Relaxed structures from a DFT study of interstitial P in GaAl7N8 (Cm)

They can include metastable forms and reference structures, such as a clean host or a free molecule. Learned potentials proposed many of the starting structures, and made any amorphous part.

A periodic cell (Al28Ga4N32P, charge +2, net moment 1 μB), relaxed in HSE06:
65
Lattice="-5.0094 -6.2314 -5.3961 5.0094 -6.2314 5.3961 -5.0098 -6.2314 5.3975" pbc="T T T"
Al -5.02 -7.768 -2.709
Al -2.551 -6.235 -1.852
N -4.372 -9.314 -1.837
Al -2.473 -9.325 -1.806
N -4.419 -6.249 -1.811
Al -2.486 -3.141 -1.795
Ga -0.198 -5.868 -0.202
Al -5.032 -12.475 0.026
Ga -0.017 -12.436 0.003
N -6.928 -9.38 -0.025
Al -0.008 -9.389 0.013
Ga -4.984 -9.349 -0.024
N -1.896 -9.323 0.008
Al -4.969 -6.217 -0.016
N -2.029 -6.196 -0.017
N -1.929 -3.101 0.005
Al -0.046 -2.969 -0.037
Al -7.518 -10.915 0.894
N -4.386 -10.946 0.861
Al -2.494 -10.894 0.891
N 0.609 -10.885 0.928
N -4.414 -7.76 0.913
Al -2.524 -7.788 0.894
Al -2.56 -4.629 0.916
N 0.588 -4.424 0.921
N 0.608 -1.527 0.916
N 0.71 -8.089 1.208
P 0.996 -6.526 1.671
Al -5.019 -10.884 2.631
N -6.91 -14.006 2.689
Al -5.023 -14.002 2.707
N -1.913 -14.025 2.684
Al -0.008 -10.957 2.705
N -6.909 -10.917 2.683
N -1.908 -10.9 2.686
Al -4.943 -7.786 2.714
N -2.002 -7.829 2.722
N -1.949 -4.651 2.705
Al -0.117 -4.487 2.68
Al -0.219 -8.099 2.894
N 0.555 -6.31 3.365
N -4.389 -12.427 3.544
N -4.426 -15.539 3.631
Al -2.539 -15.546 3.601
Al -2.473 -12.465 3.581
N -4.444 -9.368 3.59
Al -2.58 -9.409 3.624
N -4.397 -6.215 3.575
Al -2.519 -6.22 3.602
Al 2.642 -6.237 3.563
N 0.625 -9.469 3.671
N -1.844 -12.473 5.343
N -1.967 -9.356 5.399
N -1.891 -6.237 5.375
N 3.03 -6.224 5.377
Ga -0.033 -9.382 5.473
Al -2.223 -14.065 6.311
Al -2.464 -10.928 6.312
Al -2.511 -7.79 6.293
N 0.596 -7.752 6.307
Al 2.488 -7.779 6.294
N 0.591 -10.944 6.362
N -1.812 -14.065 8.142
N -1.876 -10.878 8.116
Al 0.012 -10.886 8.13

A periodic cell (Al28Ga4N32P, charge +1), relaxed in HSE06:
65
Lattice="-5.0094 -6.2314 -5.3961 5.0094 -6.2314 5.3961 -5.0098 -6.2314 5.3975" pbc="T T T"
Al -5.023 -7.773 -2.717
Al -2.56 -6.223 -1.857
N -4.367 -9.316 -1.841
Al -2.47 -9.323 -1.807
N -4.427 -6.258 -1.815
Al -2.495 -3.13 -1.802
Ga -0.226 -5.812 -0.158
Ga -0.034 -12.435 -0.019
N -6.904 -9.387 -0.037
Al 0.015 -9.389 0.041
Ga -4.974 -9.345 -0.029
N -1.882 -9.31 0.009
Al -4.969 -6.217 -0.012
N -2.076 -6.165 -0.036
N -1.935 -3.084 0
Al -0.045 -2.945 -0.043
Al -7.52 -10.909 0.887
N -4.381 -10.943 0.861
Al -2.491 -10.889 0.885
N 0.606 -10.916 0.925
N -4.397 -7.758 0.913
Al -2.508 -7.768 0.891
Al -2.569 -4.612 0.914
N 0.595 -4.34 0.91
N 0.603 -1.499 0.91
N 0.849 -8.269 1.301
P 0.891 -6.613 1.546
Al -5.017 -10.878 2.634
N -6.912 -13.999 2.689
Al -5.022 -13.988 2.723
N -1.919 -14.018 2.678
Al -0.009 -10.964 2.706
N -6.912 -10.907 2.676
N -1.91 -10.904 2.684
Al -4.937 -7.774 2.711
N -1.97 -7.832 2.717
N -1.931 -4.648 2.695
Al -0.082 -4.509 2.651
Al -0.177 -8.117 2.917
N 0.561 -6.32 3.374
Al 2.569 -6.242 3.523
N -4.421 -15.537 3.64
Al -2.526 -15.549 3.597
Al -2.484 -12.465 3.595
N -4.404 -12.41 3.56
N -4.433 -9.354 3.58
Al -2.571 -9.405 3.623
N -4.372 -6.21 3.569
Al -2.494 -6.217 3.594
N 0.618 -9.504 3.719
N -1.84 -12.485 5.348
N -1.972 -9.357 5.403
N -1.888 -6.235 5.376
Al -0.017 -6.241 5.402
N 3.013 -6.215 5.353
Ga -0.049 -9.386 5.501
Al -2.25 -14.091 6.344
Al -2.514 -10.945 6.317
Al -2.517 -7.787 6.29
Al 2.482 -7.766 6.285
N 0.591 -7.745 6.319
N 0.584 -10.944 6.381
N -1.885 -10.878 8.115
Al 0.001 -10.887 8.141
N -1.787 -14.056 8.162

A periodic cell (Al28Ga4N32P, net moment 1 μB), relaxed in HSE06:
65
Lattice="-5.0094 -6.2314 -5.3961 5.0094 -6.2314 5.3961 -5.0098 -6.2314 5.3975" pbc="T T T"
Al -5.019 -7.817 -2.722
Al -2.613 -6.237 -2.322
N -4.431 -6.237 -1.868
N -4.378 -9.333 -1.833
Al -2.496 -9.317 -1.805
Al -2.496 -3.157 -1.805
P -1.563 -6.237 -0.435
N -6.965 -9.335 -0.053
Ga -5.051 -9.421 -0.031
N -1.929 -9.32 0.025
Al -0.001 -9.292 0.025
N -1.929 -3.154 0.025
Al -0.001 -3.182 0.025
Al -4.763 -6.237 0.071
N -2.807 -6.237 0.607
Al -7.545 -10.868 0.773
N -4.386 -10.967 0.895
Al -2.502 -10.928 0.885
N 0.588 -10.872 0.886
N 0.588 -1.602 0.886
N -4.58 -7.92 1.006
N 0.771 -7.882 0.992
N 0.771 -4.591 0.992
Al -2.702 -7.984 1.107
Al -2.702 -4.489 1.107
N -6.908 -14.097 2.516
N -6.908 -10.84 2.516
Al -4.998 -14.008 2.673
N -1.886 -14.036 2.666
Al -4.998 -10.929 2.673
N -1.886 -10.901 2.666
Al -0.01 -10.888 2.674
Al 0.025 -7.813 2.706
Al 0.025 -4.661 2.706
N -1.882 -7.863 2.765
Al -5.059 -7.825 2.783
N -1.882 -4.611 2.765
N -4.265 -12.468 3.495
N -4.381 -6.237 3.543
Al -2.483 -6.237 3.54
N -4.436 -15.54 3.624
Al -2.529 -15.528 3.605
Al -2.381 -12.468 3.569
N -4.436 -9.397 3.624
Al -2.529 -9.409 3.605
N 0.631 -9.372 3.563
N 0.566 -6.237 3.593
Al 2.466 -6.237 3.613
N -1.956 -9.37 5.344
N -1.849 -12.468 5.408
Ga -0.042 -9.284 5.365
N -1.93 -6.237 5.357
Al -0.018 -6.237 5.385
N 3.062 -6.237 5.389
Ga -4.456 -12.468 5.457
Al -2.536 -7.837 6.169
Al 2.507 -7.777 6.281
N 0.623 -7.738 6.292
Al -2.346 -14.05 6.35
Al -2.346 -10.886 6.35
N 0.43 -10.785 6.403
N -1.911 -14.025 8.182
N -1.911 -10.911 8.182
Al -0.049 -10.88 8.179
Ga -0.01 -12.468 10.773

A periodic cell (Al28Ga4N32P, charge -1), relaxed in HSE06:
65
Lattice="-5.0094 -6.2314 -5.3961 5.0094 -6.2314 5.3961 -5.0098 -6.2314 5.3975" pbc="T T T"
Al -5.012 -7.806 -2.716
Al -2.593 -6.238 -2.248
N -4.366 -9.331 -1.839
Al -2.481 -9.306 -1.802
N -4.426 -6.238 -1.842
Al -2.48 -3.168 -1.799
P -1.642 -6.22 -0.313
N -6.976 -9.347 -0.063
Ga -5.061 -9.447 -0.041
N -1.93 -9.382 0.023
Al -0.01 -9.289 0.024
Al -0.013 -3.187 0.025
N -1.931 -3.081 0.025
Al -4.745 -6.239 0.114
Al -7.547 -10.89 0.761
N -2.886 -6.243 0.844
N -4.392 -10.989 0.9
Al -2.506 -10.944 0.891
N 0.587 -10.874 0.884
N 0.588 -1.6 0.883
N -4.582 -7.969 0.99
N 0.791 -7.888 0.988
N 0.792 -4.588 0.988
Al -2.669 -8.001 1.061
Al -2.665 -4.477 1.054
N -6.91 -14.082 2.502
N -6.909 -10.856 2.501
Al -5.011 -13.999 2.684
N -1.884 -14.02 2.674
Al -5.01 -10.937 2.683
N -1.884 -10.915 2.674
Al -0.002 -10.9 2.681
Al 0.039 -7.821 2.695
Al 0.038 -4.654 2.693
N -1.856 -4.576 2.748
N -1.855 -7.9 2.751
Al -5.051 -7.84 2.762
Al -2.483 -6.237 3.438
N -4.271 -12.468 3.511
N -4.387 -6.237 3.521
N -4.435 -15.535 3.624
Al -2.528 -15.526 3.591
Al -2.384 -12.468 3.595
N -4.436 -9.402 3.625
Al -2.529 -9.412 3.595
N 0.644 -9.375 3.558
N 0.578 -6.237 3.582
Al 2.48 -6.237 3.604
N -1.965 -9.359 5.335
N -1.942 -6.237 5.298
N -1.829 -12.469 5.42
Ga -0.049 -9.259 5.356
Al -0.036 -6.236 5.368
N 3.062 -6.234 5.383
Ga -4.542 -12.471 5.463
Al -2.538 -7.816 6.157
Al -2.337 -14.053 6.342
Al -2.338 -10.885 6.342
Al 2.501 -7.755 6.288
N 0.615 -7.715 6.297
N 0.432 -10.739 6.384
N -1.905 -14.031 8.176
N -1.903 -10.905 8.175
Al -0.039 -10.867 8.156
Ga -0.007 -12.469 10.759

A periodic cell (Al28Ga4N32P, charge -2, net moment 1 μB), relaxed in HSE06:
65
Lattice="-5.0094 -6.2314 -5.3961 5.0094 -6.2314 5.3961 -5.0098 -6.2314 5.3975" pbc="T T T"
Al -5.012 -7.798 -2.708
Al -2.642 -6.237 -2.409
N -4.369 -9.335 -1.832
Al -2.476 -9.315 -1.797
N -4.474 -6.238 -1.799
Al -2.474 -3.16 -1.795
P -1.7 -6.222 -0.404
Ga -5.08 -9.46 -0.027
N -6.995 -9.385 -0.038
N -1.933 -9.383 0.024
Al -0.015 -9.28 0.017
Al -0.017 -3.195 0.018
N -1.934 -3.081 0.025
Al -4.762 -6.239 0.121
Al -7.566 -10.983 0.818
N -2.895 -6.243 0.81
N -4.371 -10.992 0.899
Al -2.491 -10.941 0.901
N 0.549 -10.846 0.88
N 0.55 -1.628 0.88
N -4.585 -7.977 0.996
Al -2.671 -7.995 1.043
N 0.774 -7.874 0.981
N 0.775 -4.601 0.981
Al -2.664 -4.484 1.035
N -6.848 -14.155 2.53
N -6.846 -10.781 2.528
Al -4.99 -14.013 2.689
N -1.887 -14.028 2.692
Al -4.988 -10.922 2.687
N -1.887 -10.907 2.691
Al -0.002 -10.908 2.689
N -1.85 -7.897 2.727
Al 0.042 -7.821 2.693
Al 0.041 -4.654 2.692
N -1.85 -4.579 2.723
Al -5.05 -7.843 2.767
Al -2.469 -6.237 3.422
N -4.257 -12.468 3.509
N -4.38 -6.237 3.524
N -4.412 -15.546 3.63
Al -2.517 -15.547 3.608
Al -2.373 -12.468 3.614
N -4.412 -9.39 3.632
Al -2.517 -9.39 3.612
N 0.642 -9.372 3.565
N 0.601 -6.237 3.569
Al 2.492 -6.236 3.607
N -1.878 -6.237 5.219
Ga -4.605 -12.47 5.446
N -1.835 -12.469 5.439
N -1.984 -9.321 5.361
Ga -0.068 -9.247 5.371
Ga -5.005 -6.237 5.383
Al -0.007 -6.237 5.354
N 3.069 -6.234 5.389
Al -2.556 -7.723 6.215
Al -2.352 -14.065 6.343
Al -2.352 -10.873 6.343
Al 2.517 -7.759 6.299
N 0.636 -7.712 6.297
N 0.429 -10.732 6.39
N -1.905 -14.021 8.178
N -1.903 -10.915 8.177
Al -0.038 -10.864 8.16

A periodic cell (Al28Ga4N32P, charge -3), relaxed in HSE06:
65
Lattice="-5.0094 -6.2314 -5.3961 5.0094 -6.2314 5.3961 -5.0098 -6.2314 5.3975" pbc="T T T"
Al -5.027 -7.731 -2.726
N -4.369 -9.306 -1.907
N -4.444 -6.162 -1.866
Al -2.575 -6.175 -1.851
Al -2.489 -9.325 -1.804
N -6.835 -9.341 -0.088
Ga -4.934 -9.298 -0.064
N -2.13 -6.086 -0.057
Ga -0.109 -0.137 -0.118
N -6.931 -12.398 0.047
Al -5.036 -12.41 0.05
N -1.918 -9.365 -0.018
Al -4.955 -6.172 -0.023
N -1.943 -3.059 -0.022
Al -0.042 -3.006 -0.033
Al 0.043 -9.478 0.051
P 0.419 -7.401 0.707
N 0.467 -11.137 0.752
N -4.356 -10.87 0.871
Al -2.468 -10.89 0.907
N -4.309 -7.721 0.872
Al -2.353 -7.741 0.902
Al -2.579 -4.573 0.907
N 0.584 -4.454 0.903
N 0.592 -1.568 0.914
Al -7.666 -10.733 0.976
N 1.349 -9.294 1.818
Al -4.987 -10.807 2.605
Al 0.114 -10.703 2.614
Al -4.927 -7.755 2.65
N -6.91 -13.979 2.739
N -1.914 -13.984 2.686
N -6.834 -10.922 2.731
N -1.852 -10.832 2.691
Al -0.008 -4.668 2.671
N -1.9 -4.643 2.682
Al -4.999 -13.951 2.813
Al 0.038 -7.897 2.845
N -1.915 -7.774 2.769
N -4.323 -12.309 3.429
Al 2.363 -9.309 3.458
N -4.348 -6.234 3.525
N -4.405 -15.591 3.59
Al -2.497 -15.548 3.589
Al -2.431 -12.396 3.61
N -4.39 -9.302 3.583
Al -2.482 -9.325 3.635
Al -2.465 -6.196 3.634
N 0.567 -6.201 3.65
Al 2.46 -6.227 3.582
N 0.478 -9.336 3.954
Ga -5.244 -11.932 5.085
N -1.829 -12.422 5.397
N 2.969 -6.248 5.379
N -2.043 -9.31 5.484
Ga -0.125 -9.309 5.653
Al -2.543 -10.924 6.304
Al 2.439 -7.776 6.298
Al -2.536 -7.714 6.328
Al -2.449 -14.141 6.388
N 0.573 -10.92 6.413
N 0.564 -7.688 6.431
N -1.926 -10.896 8.111
Al -0.018 -10.918 8.148
N -1.769 -13.935 8.158

A periodic cell (Al28Ga4N32P, charge +5), relaxed in HSE06:
65
Lattice="-5.0094 -6.2314 -5.3961 5.0094 -6.2314 5.3961 -5.0098 -6.2314 5.3975" pbc="T T T"
Al -4.996 -7.909 -2.682
Al -7.452 -9.417 -1.838
N -4.315 -9.383 -1.772
Al -2.437 -9.386 -1.721
N -4.875 -6.336 -1.718
Al -2.409 -3.115 -1.745
N -1.9 -6.29 -0.138
N -6.97 -9.4 0.005
Ga -5.021 -9.359 0.02
N -1.894 -3.17 0.015
Ga 0.018 -0.043 0.035
Al -5.012 -6.291 0.125
Al -0.004 -3.133 0.075
N -1.763 -9.429 0.157
Al -2.62 -11.051 0.748
Al -7.438 -10.97 0.851
N -4.459 -10.979 0.898
Al -2.51 -7.814 0.878
Al -2.478 -4.701 0.897
N 0.569 -10.851 1.04
N 0.634 -7.898 0.956
N -4.361 -7.815 0.98
N 0.651 -4.646 0.972
N 0.647 -1.604 0.973
Al -0.888 -9.729 2.022
Al -4.85 -14.124 2.628
N -1.924 -14.088 2.686
Al -4.323 -10.89 2.72
N -2.274 -10.853 2.692
N -1.757 -7.957 2.669
Al -5.01 -7.81 2.744
N -1.842 -4.765 2.676
Al 0.054 -4.686 2.749
N -6.851 -13.953 2.83
N -7.216 -11.176 2.836
Al 0.191 -7.69 2.776
Al 0.925 -11.22 2.879
N -4.336 -15.633 3.535
N 0.571 -9.447 3.471
P -6.61 -12.511 3.624
Al -1.768 -12.461 3.605
N -4.922 -12.446 3.566
N -4.338 -6.276 3.597
Al -2.449 -6.282 3.594
Al 2.574 -6.25 3.597
N -4.456 -9.332 3.682
N 0.674 -6.206 3.654
Al -2.614 -9.255 3.815
Al -4.81 -15.599 5.268
Ga 0.005 -9.42 5.396
N -1.901 -6.293 5.404
Al -0.009 -6.286 5.405
N 3.1 -6.309 5.39
Ga -4.83 -12.478 5.539
N -1.946 -12.48 5.475
N -1.923 -9.347 5.505
Al -2.462 -14.065 6.309
N 0.658 -10.984 6.309
N 0.637 -7.81 6.264
Al 2.528 -7.846 6.298
Al -2.468 -10.919 6.379
Al -2.496 -7.787 6.367
N -1.9 -14.074 8.105
Al 0.059 -10.971 8.093
N -1.833 -10.901 8.157

A periodic cell (Al28Ga4N32P, charge +5), relaxed in DD-RSH-CAM:
65
Lattice="-5.0094 -6.2314 -5.3961 5.0094 -6.2314 5.3961 -5.0098 -6.2314 5.3975" pbc="T T T"
Al -4.988 -7.76 -2.758
N -4.373 -9.27 -1.837
Al -2.498 -9.233 -1.775
N -4.432 -6.21 -1.848
Al -2.536 -6.148 -1.8
Al -2.463 -3.142 -1.813
N -6.915 -9.349 -0.054
Ga -9.968 -12.416 0.001
N -6.84 -12.428 0.032
Al -4.943 -12.435 0.039
Ga -4.978 -9.337 -0.015
N -1.846 -9.335 -0.026
N -1.797 -3.203 0.049
N -2.153 -5.967 0.182
Al -7.466 -10.886 0.907
N -4.34 -10.884 0.906
Al -2.453 -10.896 0.877
N 0.667 -10.847 0.889
Al -2.346 -7.864 0.9
N 0.644 -7.828 0.95
N -4.299 -7.578 0.92
P -1.521 -4.604 0.861
N 0.152 -4.638 0.903
N 0.681 -1.53 0.884
Al -3.563 -5.805 1.565
N -2.066 -4.682 2.427
Al -5.005 -13.975 2.693
N -1.863 -14.029 2.664
N -6.895 -13.941 2.749
N -6.875 -10.885 2.706
Al -4.984 -10.869 2.67
N -1.851 -10.87 2.662
Al 0.035 -10.868 2.66
Al -4.999 -7.795 2.696
N -1.858 -7.756 2.687
Al 0.046 -7.787 2.718
Al 0.438 -4.654 2.767
Al -2.467 -12.44 3.446
N -4.28 -6.143 3.396
Al -2.526 -15.532 3.544
N -4.351 -12.42 3.493
N -4.357 -9.312 3.545
N -4.421 -15.524 3.603
Al -2.464 -9.343 3.562
N 0.67 -9.34 3.567
Al 2.507 -6.288 3.626
N 0.611 -6.243 3.619
Al -2.333 -6.268 3.693
Al -0.199 -12.544 5.195
Ga -4.42 -12.497 5.343
N -2.097 -12.496 5.345
Al -4.808 -9.217 5.31
Al -4.956 -15.561 5.404
N -1.978 -9.296 5.381
Ga 0.031 -9.275 5.361
N 3.12 -6.254 5.376
Al -2.475 -14.104 6.332
Al -1.894 -10.887 6.29
N 0.659 -7.755 6.321
Al 2.538 -7.79 6.309
Al -2.448 -7.738 6.334
N 0.077 -10.993 6.353
N -1.857 -14.03 8.11
N -2.092 -10.877 8.147
Al -0.204 -10.773 8.274

A periodic cell (Al28Ga4N32P, charge +4, net moment 1 μB), relaxed in DD-RSH-CAM:
65
Lattice="-5.0094 -6.2314 -5.3961 5.0094 -6.2314 5.3961 -5.0098 -6.2314 5.3975" pbc="T T T"
Al -5.084 -7.85 -2.731
Al -7.508 -9.375 -1.819
N -4.401 -9.338 -1.833
Al -2.469 -9.322 -1.768
Al -2.441 -3.118 -1.786
N -4.576 -6.319 -1.55
P -3.579 -7.139 -0.52
N -2.201 -6.333 -0.061
N -1.919 -12.461 0.002
N -6.873 -12.446 0.015
Al -4.97 -12.433 0.02
N -7.02 -9.352 0.004
Ga -5.093 -9.403 -0.044
N -1.787 -9.38 0.002
N -1.897 -3.14 0.004
N -4.557 -7.586 0.731
Al -7.487 -10.94 0.926
N -4.332 -10.875 0.893
Al -2.441 -10.898 0.894
Al -2.577 -4.63 0.928
N 0.658 -10.93 0.989
Al -1.608 -7.856 0.989
N 0.43 -7.839 0.959
N 0.571 -4.56 0.955
N 0.624 -1.576 0.955
Al -4.922 -14.143 2.631
Al -4.907 -10.735 2.624
N -6.82 -14.042 2.684
N -1.95 -14.025 2.694
N -1.879 -10.911 2.728
Al 0.037 -10.895 2.739
N -6.794 -10.835 2.673
Al -4.973 -7.726 2.703
N -1.905 -4.689 2.677
Al -0.021 -4.683 2.718
N -1.792 -7.783 2.781
Al 0.099 -7.784 2.885
Al -2.548 -12.463 3.492
Al -6.611 -12.423 3.503
N -4.577 -12.437 3.528
N -4.364 -15.608 3.598
N 0.682 -9.383 3.595
N -4.365 -9.264 3.583
Al -2.474 -9.321 3.614
N -4.359 -6.216 3.561
Al -2.465 -6.225 3.616
N 0.642 -6.194 3.623
Al 2.531 -6.2 3.612
Al -4.898 -15.716 5.361
Ga -4.443 -12.398 5.437
N -2.286 -12.429 5.42
Al -5.015 -9.297 5.39
N -1.95 -9.316 5.409
Ga -0.007 -9.3 5.406
Ga -4.991 -6.248 5.404
Al -0.475 -12.223 5.541
N 0.526 -10.908 6.337
Al 2.527 -7.788 6.262
Al -2.489 -7.747 6.308
N 0.656 -7.737 6.293
Al -2.561 -14.103 6.364
Al -2.58 -10.729 6.41
N -1.88 -14 8.082
N -1.894 -10.878 8.124
Al -0.002 -10.904 8.135

A periodic cell (Al28Ga4N32P, charge +3), relaxed in DD-RSH-CAM:
65
Lattice="-5.0094 -6.2314 -5.3961 5.0094 -6.2314 5.3961 -5.0098 -6.2314 5.3975" pbc="T T T"
Al -5.091 -7.849 -2.719
N -4.472 -9.387 -1.861
Al -7.501 -9.381 -1.821
Al -2.438 -3.112 -1.785
Al -2.531 -9.229 -1.717
N -4.59 -6.314 -1.557
P -3.532 -7.23 -0.571
N -1.919 -12.463 0.005
N -6.874 -12.444 0.005
Al -4.971 -12.431 0.013
N -7.031 -9.352 0.01
Ga -5.096 -9.388 -0.045
N -1.747 -9.408 0.026
N -2.175 -6.293 -0.041
N -1.896 -3.136 0.005
N -4.568 -7.589 0.744
Al -7.482 -10.941 0.93
N -4.331 -10.875 0.888
Al -2.433 -10.9 0.899
Al -2.581 -4.647 0.916
N 0.571 -4.565 0.946
N 0.67 -10.941 1
Al -1.629 -7.854 0.979
N 0.447 -7.839 0.962
N 0.627 -1.58 0.959
Al -4.908 -14.137 2.625
N -6.778 -14.031 2.646
Al -4.902 -10.739 2.624
N -1.961 -14.023 2.693
N -1.882 -10.911 2.731
N -6.787 -10.832 2.676
Al -4.976 -7.719 2.679
N -1.922 -4.699 2.67
Al -0.043 -4.702 2.705
Al 0.042 -10.921 2.757
N -1.794 -7.785 2.778
Al 0.099 -7.793 2.874
Al -2.534 -12.459 3.516
Al -6.62 -12.427 3.511
N -4.559 -12.433 3.526
N -4.356 -15.601 3.605
N 0.682 -9.388 3.594
N -4.367 -9.259 3.579
Al -2.475 -9.323 3.61
N -4.372 -6.211 3.562
Al -2.478 -6.226 3.608
N 0.636 -6.205 3.617
Al 2.527 -6.18 3.613
Al -4.885 -15.72 5.375
Ga -4.482 -12.4 5.434
N -2.257 -12.42 5.432
Al -5.014 -9.297 5.389
N -1.955 -9.317 5.404
Ga -0.01 -9.302 5.406
Ga -4.99 -6.25 5.408
Al -0.422 -12.246 5.529
N 0.518 -10.895 6.348
Al 2.529 -7.789 6.26
Al -2.481 -7.748 6.306
N 0.664 -7.735 6.281
Al -2.549 -14.083 6.361
Al -2.572 -10.737 6.419
N -1.887 -13.99 8.09
Al -0.024 -10.886 8.143
N -1.917 -10.838 8.151

A periodic cell (Al28Ga4N32P, charge +2, net moment 1 μB), relaxed in DD-RSH-CAM:
65
Lattice="-5.0094 -6.2314 -5.3961 5.0094 -6.2314 5.3961 -5.0098 -6.2314 5.3975" pbc="T T T"
Al -5.02 -7.768 -2.709
Al -2.554 -6.235 -1.852
N -4.373 -9.315 -1.841
Al -2.473 -9.326 -1.807
N -4.419 -6.249 -1.813
Al -2.486 -3.14 -1.795
Ga -0.202 -5.869 -0.206
Al -5.035 -12.475 0.036
Ga -0.013 -12.437 0.003
N -6.929 -9.375 -0.022
Al -0.009 -9.389 0.015
Ga -4.982 -9.349 -0.025
N -1.898 -9.323 0.008
Al -4.966 -6.218 -0.017
N -2.035 -6.195 -0.019
N -1.928 -3.102 0.005
Al -0.045 -2.972 -0.035
Al -7.518 -10.91 0.895
N -4.386 -10.947 0.863
Al -2.495 -10.897 0.891
N 0.61 -10.882 0.93
N -4.413 -7.759 0.914
Al -2.525 -7.788 0.895
Al -2.561 -4.63 0.916
N 0.588 -4.43 0.921
N 0.608 -1.53 0.917
N 0.707 -8.082 1.209
P 0.994 -6.529 1.677
Al -5.018 -10.883 2.631
N -6.911 -14.006 2.689
Al -5.023 -14.003 2.707
N -1.913 -14.025 2.683
Al -0.008 -10.956 2.705
N -6.909 -10.917 2.684
N -1.908 -10.9 2.686
Al -4.943 -7.786 2.714
N -2.001 -7.83 2.723
N -1.949 -4.649 2.705
Al -0.118 -4.486 2.676
Al -0.22 -8.1 2.891
N 0.557 -6.312 3.359
N -4.39 -12.426 3.539
N -4.426 -15.539 3.632
Al -2.539 -15.545 3.603
Al -2.473 -12.465 3.58
N -4.443 -9.368 3.591
Al -2.58 -9.409 3.625
N -4.394 -6.216 3.573
Al -2.518 -6.22 3.602
Al 2.646 -6.237 3.561
N 0.623 -9.467 3.667
N -1.84 -12.473 5.34
N -1.969 -9.358 5.4
N -1.893 -6.236 5.377
N 3.03 -6.224 5.375
Ga -0.031 -9.383 5.471
Al -2.223 -14.06 6.312
Al -2.463 -10.931 6.313
Al -2.512 -7.792 6.294
N 0.597 -7.752 6.309
Al 2.488 -7.778 6.293
N 0.592 -10.945 6.362
N -1.809 -14.065 8.142
N -1.873 -10.878 8.116
Al 0.014 -10.887 8.129

A periodic cell (Al28Ga4N32P, charge +1), relaxed in DD-RSH-CAM:
65
Lattice="-5.0094 -6.2314 -5.3961 5.0094 -6.2314 5.3961 -5.0098 -6.2314 5.3975" pbc="T T T"
Al -5.023 -7.772 -2.717
Al -2.562 -6.224 -1.856
N -4.367 -9.317 -1.845
Al -2.47 -9.325 -1.808
N -4.427 -6.257 -1.816
Al -2.495 -3.13 -1.801
Ga -0.228 -5.806 -0.163
Al -5.029 -12.473 0.013
Ga -0.03 -12.435 -0.018
N -6.905 -9.384 -0.034
Al 0.015 -9.39 0.043
Ga -4.973 -9.344 -0.03
N -1.883 -9.311 0.009
Al -4.969 -6.218 -0.012
N -2.079 -6.163 -0.037
N -1.935 -3.085 0
Al -0.043 -2.945 -0.04
Al -7.52 -10.906 0.889
N -4.381 -10.944 0.861
Al -2.492 -10.892 0.885
N 0.608 -10.914 0.927
N -4.396 -7.756 0.914
Al -2.508 -7.767 0.892
Al -2.571 -4.613 0.915
N 0.593 -4.34 0.907
N 0.603 -1.5 0.911
N 0.848 -8.267 1.302
P 0.887 -6.62 1.551
Al -5.016 -10.877 2.633
Al -0.083 -4.508 2.646
N -6.913 -14 2.69
Al -5.023 -13.988 2.724
N -1.919 -14.018 2.678
Al -0.009 -10.964 2.707
N -6.911 -10.907 2.678
N -1.91 -10.904 2.684
Al -4.938 -7.774 2.711
N -1.969 -7.833 2.719
N -1.931 -4.646 2.696
Al -0.178 -8.12 2.915
N 0.565 -6.323 3.367
Al 2.572 -6.242 3.522
N -4.421 -15.537 3.641
Al -2.526 -15.548 3.599
Al -2.484 -12.465 3.595
N -4.404 -12.408 3.555
N -4.433 -9.353 3.58
Al -2.571 -9.405 3.623
N -4.371 -6.21 3.566
Al -2.493 -6.217 3.594
N 0.618 -9.502 3.716
N -1.838 -12.485 5.347
N -1.974 -9.357 5.404
N -1.889 -6.234 5.377
N 3.014 -6.215 5.352
Ga -0.047 -9.387 5.499
Al -2.252 -14.089 6.345
Al -2.516 -10.945 6.317
Al -2.518 -7.788 6.291
Al 2.482 -7.765 6.285
N 0.592 -7.746 6.321
N 0.585 -10.945 6.382
N -1.884 -10.879 8.114
Al 0.002 -10.888 8.14
N -1.786 -14.057 8.161

A periodic cell (Al28Ga4N32P, net moment 1 μB), relaxed in DD-RSH-CAM:
65
Lattice="-5.0094 -6.2314 -5.3961 5.0094 -6.2314 5.3961 -5.0098 -6.2314 5.3975" pbc="T T T"
Al -5.019 -7.818 -2.723
Al -2.612 -6.237 -2.323
N -4.43 -6.237 -1.871
N -4.379 -9.333 -1.835
Al -2.498 -9.318 -1.806
Al -2.498 -3.156 -1.806
P -1.567 -6.237 -0.432
N -6.965 -9.335 -0.052
Ga -5.049 -9.418 -0.029
N -1.932 -9.32 0.026
Al -0.001 -9.293 0.025
N -1.931 -3.153 0.026
Al -0.001 -3.181 0.025
Al -4.758 -6.237 0.073
N -2.805 -6.237 0.606
Al -7.544 -10.866 0.775
N -4.386 -10.968 0.896
Al -2.503 -10.929 0.886
N 0.59 -10.87 0.886
N 0.59 -1.604 0.886
N -4.576 -7.917 1.008
N 0.769 -7.883 0.992
N 0.769 -4.591 0.992
Al -2.701 -7.981 1.109
Al -2.701 -4.493 1.108
N -6.908 -14.096 2.515
N -6.908 -10.841 2.515
Al -4.997 -14.008 2.672
N -1.885 -14.037 2.667
Al -4.997 -10.929 2.672
N -1.885 -10.9 2.666
Al -0.009 -10.887 2.673
Al 0.025 -7.813 2.705
Al 0.025 -4.661 2.705
N -1.884 -7.862 2.765
Al -5.059 -7.825 2.781
N -1.884 -4.612 2.765
N -4.264 -12.468 3.491
N -4.383 -6.237 3.542
Al -2.485 -6.237 3.542
N -4.435 -15.54 3.623
Al -2.528 -15.529 3.606
Al -2.383 -12.468 3.564
N -4.435 -9.396 3.623
Al -2.528 -9.408 3.606
N 0.631 -9.372 3.561
N 0.568 -6.237 3.592
Al 2.468 -6.237 3.613
N -1.956 -9.37 5.344
N -1.861 -12.468 5.409
Ga -0.04 -9.287 5.367
N -1.931 -6.237 5.359
Al -0.016 -6.237 5.386
N 3.06 -6.237 5.389
Ga -4.447 -12.468 5.453
Al -2.535 -7.839 6.171
Al 2.506 -7.776 6.282
N 0.623 -7.737 6.292
Al -2.35 -14.054 6.351
Al -2.35 -10.883 6.351
N 0.433 -10.788 6.404
N -1.91 -14.026 8.181
N -1.911 -10.911 8.181
Al -0.05 -10.88 8.177
Ga -0.009 -12.468 10.774
